Relaxed structures: InAs/In0.75Al0.25As on In0.75Al0.25As(110)

Each layer is strained to the substrate's lattice, and an alloy is one quasirandom cell.

Bulk In0.75Al0.25As, strained in its (110) plane (4 Al, 16 As and 12 In atoms), relaxed in r2SCAN+rVV10:
32
Lattice="8.4584 0 0 0 11.962 0 0 0 8.4488" pbc="T T T"
In 0.016 6.012 1.033
In 4.214 6.008 1.033
As 2.117 10.322 0.956
In 0.023 11.926 1.04
In 4.208 11.93 1.041
As 2.124 4.46 1.057
As 6.335 4.488 1.05
As 6.345 10.411 1.058
As 0.007 1.495 3.176
In 2.135 3.012 3.23
In 6.32 3.018 3.231
In 2.131 8.948 3.218
In 6.327 8.944 3.224
As 4.217 1.405 3.279
As 0.001 7.415 3.274
As 4.228 7.386 3.266
As 2.115 4.667 5.281
As 6.342 4.693 5.296
Al 0.016 6.017 5.297
Al 4.213 6.011 5.298
As 6.244 10.557 5.283
In 0.021 11.933 5.296
Al 4.21 11.94 5.298
As 2.216 10.465 5.382
As 4.228 1.431 7.283
In 2.136 3.018 7.333
In 6.321 3.023 7.336
As 0.1 7.504 7.278
As 4.129 7.476 7.289
Al 2.132 8.944 7.34
In 6.329 8.94 7.34
As -0.001 1.522 7.385

A superlattice of the two layers (8 Al, 64 As and 56 In atoms), relaxed in r2SCAN:
128
Lattice="8.4584 0 0 0 11.962 0 0 0 34.34" pbc="T T T"
As 2.116 10.337 0.945
In 0.019 6.027 1.031
In 4.207 11.932 1.018
As 2.121 4.476 1.114
As 6.34 4.512 1.086
In 4.213 6.027 1.069
As 6.345 10.427 1.088
In 0.025 11.93 1.071
As 0.006 1.446 3.244
As 4.225 1.444 3.204
In 6.345 2.985 3.226
As 0.001 7.452 3.24
In 2.112 8.985 3.211
In 2.115 2.983 3.263
As 4.229 7.464 3.26
In 6.347 8.982 3.271
In 0.001 0.007 5.435
In 4.229 0.007 5.409
As 6.343 4.44 5.416
As 2.116 4.45 5.435
In 4.231 5.977 5.422
In 8.457 5.976 5.414
As 2.114 10.44 5.401
As 6.345 10.445 5.443
As 0.001 1.467 7.612
As 4.228 1.461 7.6
In 2.116 2.992 7.614
In 6.342 2.991 7.606
As 0 7.441 7.597
As 4.23 7.442 7.602
In 2.115 8.973 7.586
In 6.344 8.971 7.611
In 4.228 0 9.785
As 2.115 4.458 9.789
As 6.343 4.456 9.784
In 0 5.985 9.785
In 4.229 5.985 9.785
As 2.115 10.429 9.776
As 6.344 10.434 9.788
In 0.001 11.96 9.785
As 0 1.466 11.96
As 4.228 1.459 11.972
In 2.116 2.992 11.964
In 6.342 2.992 11.964
As 0 7.442 11.973
As 4.229 7.443 11.968
In 2.115 8.971 11.964
In 6.343 8.97 11.965
As 2.115 4.456 14.142
As 6.342 4.453 14.148
As 2.113 10.431 14.149
As 6.344 10.436 14.139
In 0 11.961 14.134
In 4.228 -0.001 14.16
In 4.229 5.985 14.152
In 8.457 5.983 14.161
As 0 1.455 16.312
In 2.113 2.985 16.312
In 6.343 2.983 16.323
As 8.456 7.446 16.349
As 4.229 7.458 16.329
In 2.11 8.981 16.341
In 6.346 8.983 16.321
As 4.227 1.453 16.351
In 0 0.011 18.502
As 6.338 4.447 18.498
As 2.118 4.457 18.477
In 4.23 5.982 18.497
In 8.455 5.983 18.537
As 2.114 10.433 18.541
As 6.342 10.436 18.503
In 4.227 0.013 18.555
As 0.002 1.528 20.645
In 2.134 3.038 20.68
In 6.319 3.039 20.717
As 4.227 7.384 20.722
As 8.457 7.425 20.749
In 2.132 8.954 20.718
In 6.322 8.951 20.667
As 4.22 1.44 20.785
As 2.114 4.687 22.741
As 6.242 10.563 22.734
As 6.342 4.72 22.772
Al 0.016 6.039 22.774
Al 4.212 6.031 22.768
In 0.021 11.943 22.752
Al 4.212 11.953 22.779
As 2.219 10.479 22.872
As 4.23 1.447 24.757
As 8.457 1.532 24.844
In 2.135 3.032 24.793
In 6.323 3.038 24.804
As 0.102 7.522 24.752
As 4.128 7.494 24.759
Al 2.133 8.961 24.823
In 6.33 8.956 24.803
In 0.018 6.023 26.949
In 4.214 6.021 26.949
As 2.118 10.34 26.88
As 2.125 4.471 26.972
As 6.336 4.501 26.968
As 6.345 10.424 26.973
In 0.023 11.942 26.956
In 4.21 11.945 26.958
As 0.007 1.506 29.099
In 2.131 8.963 29.136
In 6.328 8.96 29.143
As 4.217 1.421 29.189
In 2.133 3.026 29.15
In 6.322 3.031 29.15
As 0.002 7.43 29.185
As 4.228 7.401 29.182
As 2.115 4.681 31.202
As 6.344 4.708 31.212
Al 0.016 6.032 31.203
Al 4.213 6.024 31.21
As 6.243 10.57 31.208
In 0.021 11.95 31.226
Al 4.212 11.958 31.203
As 2.219 10.483 31.294
As 4.229 1.457 33.176
As 0.102 7.519 33.174
As 4.128 7.481 33.202
Al 2.135 8.952 33.238
As 0 1.544 33.318
In 2.137 3.041 33.266
In 6.321 3.045 33.259
In 6.327 8.946 33.264
